Relaxed structures from a DFT study of the reaction H2O(g) → OH* + H* (dissociative adsorption; OH goes to the Ga atom and H to the N atom) at two bonded surface atoms (bare Ga and bare N) on clean GaN(11-20)

They can include metastable forms and reference structures, such as a clean host or a free molecule. Learned potentials proposed many of the starting structures, and made any amorphous part.

A slab (Ga40H18N40O), relaxed in r2SCAN+rVV10 with the first 32 atoms held:
99
Lattice="11.0051 0 0 0 10.3482 0 0 0 22.5" pbc="T T F"
H 3.844 2.071 6
H 9.347 2.071 6
H 1.658 4.658 6
H 7.161 4.658 6
H 3.844 7.245 6
H 9.347 7.245 6
H 1.658 9.832 6
H 7.161 9.832 6
H 1.394 2.281 6.458
H 6.897 2.281 6.458
H 4.109 4.868 6.458
H 9.611 4.868 6.458
H 1.394 7.455 6.458
H 6.897 7.455 6.458
H 4.109 10.042 6.458
H 9.611 10.042 6.458
Ga 0.917 0 7.284
Ga 6.42 0 7.284
N 0.917 1.949 7.284
N 6.42 1.949 7.284
Ga 4.585 2.587 7.284
Ga 10.088 2.587 7.284
N 4.585 4.536 7.284
N 10.088 4.536 7.284
Ga 0.917 5.174 7.284
Ga 6.42 5.174 7.284
N 0.917 7.123 7.284
N 6.42 7.123 7.284
Ga 4.585 7.761 7.284
Ga 10.088 7.761 7.284
N 4.585 9.71 7.284
N 10.088 9.71 7.284
Ga 3.648 0.026 8.871
Ga 9.149 0.026 8.869
N 3.688 1.972 8.891
N 9.189 1.972 8.89
Ga 1.859 2.614 8.868
Ga 7.357 2.619 8.868
N 1.816 4.559 8.892
N 7.313 4.563 8.892
Ga 3.648 5.201 8.873
Ga 9.145 5.2 8.869
N 3.687 7.147 8.891
N 9.19 7.146 8.891
Ga 1.857 7.787 8.871
Ga 7.356 7.786 8.873
N 1.816 9.733 8.891
N 7.319 9.733 8.891
Ga 10.11 2.614 10.448
Ga 0.91 0.025 10.461
Ga 6.404 0.021 10.459
N 0.944 1.978 10.46
N 6.432 1.974 10.454
Ga 4.597 2.622 10.457
N 4.557 4.569 10.462
N 10.081 4.565 10.455
Ga 0.914 5.205 10.464
Ga 6.399 5.208 10.475
N 0.939 7.155 10.462
N 6.434 7.16 10.457
Ga 4.595 7.787 10.464
Ga 10.104 7.788 10.458
N 4.566 9.739 10.457
N 10.075 9.74 10.455
N 7.327 4.564 12.045
Ga 3.661 0.014 12.105
Ga 9.153 0.018 12.09
N 3.685 1.962 12.073
N 9.171 1.966 12.056
Ga 1.868 2.612 12.099
Ga 7.354 2.627 12.063
N 1.825 4.557 12.088
Ga 3.671 5.199 12.13
Ga 9.136 5.193 12.068
N 3.674 7.146 12.082
N 9.171 7.14 12.066
Ga 1.855 7.774 12.111
Ga 7.342 7.772 12.111
N 1.838 9.723 12.075
N 7.336 9.733 12.072
Ga 0.742 0.143 13.441
Ga 4.766 2.75 13.442
Ga 10.282 2.714 13.414
Ga 4.8 7.899 13.448
Ga 10.257 7.914 13.44
Ga 6.257 0.159 13.455
Ga 0.709 5.313 13.453
N 0.941 1.956 13.645
N 4.601 4.552 13.647
Ga 6.34 5.273 13.606
N 4.594 9.72 13.646
N 10.073 9.727 13.646
N 6.467 1.986 13.674
N 10.025 4.527 13.672
N 0.91 7.121 13.652
N 6.457 7.128 13.668
H 7.222 3.333 14.733
H 8.406 4.416 14.713
O 7.45 4.283 14.962

A slab (Ga40H18N40O), relaxed in r2SCAN+rVV10 with the first 32 atoms held:
99
Lattice="11.0051 0 0 0 10.3482 0 0 0 22.5" pbc="T T F"
H 3.844 2.071 6
H 9.347 2.071 6
H 1.658 4.658 6
H 7.161 4.658 6
H 3.844 7.245 6
H 9.347 7.245 6
H 1.658 9.832 6
H 7.161 9.832 6
H 1.394 2.281 6.458
H 6.897 2.281 6.458
H 4.109 4.868 6.458
H 9.611 4.868 6.458
H 1.394 7.455 6.458
H 6.897 7.455 6.458
H 4.109 10.042 6.458
H 9.611 10.042 6.458
Ga 0.917 0 7.284
Ga 6.42 0 7.284
N 0.917 1.949 7.284
N 6.42 1.949 7.284
Ga 4.585 2.587 7.284
Ga 10.088 2.587 7.284
N 4.585 4.536 7.284
N 10.088 4.536 7.284
Ga 0.917 5.174 7.284
Ga 6.42 5.174 7.284
N 0.917 7.123 7.284
N 6.42 7.123 7.284
Ga 4.585 7.761 7.284
Ga 10.088 7.761 7.284
N 4.585 9.71 7.284
N 10.088 9.71 7.284
Ga 3.648 0.027 8.872
Ga 9.146 0.026 8.867
N 3.688 1.973 8.892
N 9.188 1.972 8.888
Ga 1.86 2.614 8.869
Ga 7.355 2.619 8.869
N 1.818 4.56 8.892
N 7.314 4.563 8.894
Ga 3.651 5.2 8.876
Ga 9.145 5.2 8.866
N 3.686 7.147 8.891
N 9.189 7.145 8.89
Ga 1.858 7.788 8.87
Ga 7.354 7.785 8.873
N 1.816 9.734 8.891
N 7.317 9.732 8.889
N 6.433 1.977 10.45
Ga 10.109 2.611 10.447
N 10.088 4.563 10.45
Ga 0.907 0.028 10.46
Ga 6.402 0.027 10.456
N 0.941 1.98 10.461
Ga 4.596 2.618 10.465
N 4.558 4.567 10.467
Ga 0.921 5.207 10.463
Ga 6.398 5.201 10.479
N 0.936 7.156 10.462
N 6.431 7.153 10.455
Ga 4.594 7.788 10.463
Ga 10.102 7.792 10.453
N 4.563 9.741 10.46
N 10.072 9.742 10.454
Ga 9.14 5.194 12.043
Ga 3.653 0.025 12.109
Ga 9.144 0.021 12.088
N 3.675 1.973 12.082
N 9.17 1.968 12.053
Ga 1.861 2.613 12.104
Ga 7.348 2.616 12.085
N 1.828 4.56 12.095
N 7.337 4.557 12.054
Ga 3.682 5.195 12.14
N 3.666 7.14 12.075
N 9.168 7.138 12.061
Ga 1.854 7.779 12.108
Ga 7.337 7.776 12.103
N 1.831 9.728 12.075
N 7.334 9.726 12.059
Ga 6.237 0.14 13.437
Ga 0.735 0.151 13.439
Ga 10.257 2.711 13.426
Ga 0.713 5.32 13.448
Ga 4.781 7.901 13.439
Ga 10.258 7.922 13.424
Ga 4.784 2.748 13.458
N 6.446 1.946 13.635
Ga 6.367 5.279 13.595
N 10.068 9.729 13.644
N 0.924 1.966 13.652
N 10.023 4.538 13.668
N 4.629 4.556 13.661
N 0.908 7.127 13.654
N 6.441 7.145 13.657
N 4.568 9.714 13.652
H 8.694 4.754 14.589
O 7.745 4.847 15.014
H 7.781 5.617 15.595

A slab (Ga40H18N40O), relaxed in r2SCAN+rVV10 with the first 32 atoms held:
99
Lattice="11.0051 0 0 0 10.3482 0 0 0 22.5" pbc="T T F"
H 3.844 2.071 6
H 9.347 2.071 6
H 1.658 4.658 6
H 7.161 4.658 6
H 3.844 7.245 6
H 9.347 7.245 6
H 1.658 9.832 6
H 7.161 9.832 6
H 1.394 2.281 6.458
H 6.897 2.281 6.458
H 4.109 4.868 6.458
H 9.611 4.868 6.458
H 1.394 7.455 6.458
H 6.897 7.455 6.458
H 4.109 10.042 6.458
H 9.611 10.042 6.458
Ga 0.917 0 7.284
Ga 6.42 0 7.284
N 0.917 1.949 7.284
N 6.42 1.949 7.284
Ga 4.585 2.587 7.284
Ga 10.088 2.587 7.284
N 4.585 4.536 7.284
N 10.088 4.536 7.284
Ga 0.917 5.174 7.284
Ga 6.42 5.174 7.284
N 0.917 7.123 7.284
N 6.42 7.123 7.284
Ga 4.585 7.761 7.284
Ga 10.088 7.761 7.284
N 4.585 9.71 7.284
N 10.088 9.71 7.284
Ga 3.647 0.025 8.869
Ga 9.149 0.026 8.871
N 3.686 1.971 8.887
N 9.188 1.972 8.893
Ga 1.856 2.616 8.868
Ga 7.358 2.619 8.869
N 1.818 4.56 8.888
N 7.314 4.563 8.896
Ga 3.65 5.202 8.87
Ga 9.146 5.2 8.871
N 3.688 7.147 8.891
N 9.19 7.147 8.891
Ga 1.856 7.787 8.87
Ga 7.358 7.784 8.875
N 1.816 9.733 8.891
N 7.319 9.732 8.892
Ga 4.599 2.622 10.446
Ga 0.904 0.028 10.458
Ga 6.408 0.019 10.461
N 0.934 1.979 10.455
N 6.435 1.973 10.461
Ga 10.102 2.619 10.458
N 4.572 4.568 10.452
N 10.072 4.567 10.455
Ga 0.905 5.203 10.456
Ga 6.411 5.206 10.484
N 0.935 7.155 10.458
N 6.442 7.159 10.467
Ga 4.603 7.787 10.458
Ga 10.099 7.788 10.461
N 4.57 9.738 10.454
N 10.07 9.741 10.46
N 3.671 1.953 12.05
Ga 3.656 0.008 12.096
Ga 9.156 0.018 12.103
N 9.172 1.966 12.076
Ga 1.854 2.613 12.09
Ga 7.361 2.625 12.068
N 1.845 4.557 12.055
N 7.332 4.559 12.073
Ga 3.669 5.205 12.1
Ga 9.15 5.194 12.101
N 9.173 7.143 12.073
N 3.677 7.15 12.069
Ga 1.858 7.783 12.098
Ga 7.346 7.767 12.128
N 1.835 9.728 12.067
N 7.334 9.733 12.084
Ga 0.741 0.146 13.44
Ga 10.284 2.741 13.437
Ga 4.722 2.754 13.409
Ga 0.756 5.325 13.429
Ga 4.794 7.89 13.442
Ga 10.274 7.904 13.444
Ga 6.246 0.152 13.457
N 0.943 1.956 13.644
N 10.098 4.548 13.635
N 4.569 4.555 13.633
Ga 6.325 5.254 13.606
N 4.586 9.713 13.645
N 6.428 1.989 13.675
N 0.941 7.135 13.651
N 6.448 7.112 13.684
N 10.078 9.717 13.654
H 6.938 3.12 14.643
O 7.174 4.084 15.019
H 6.758 4.171 15.884
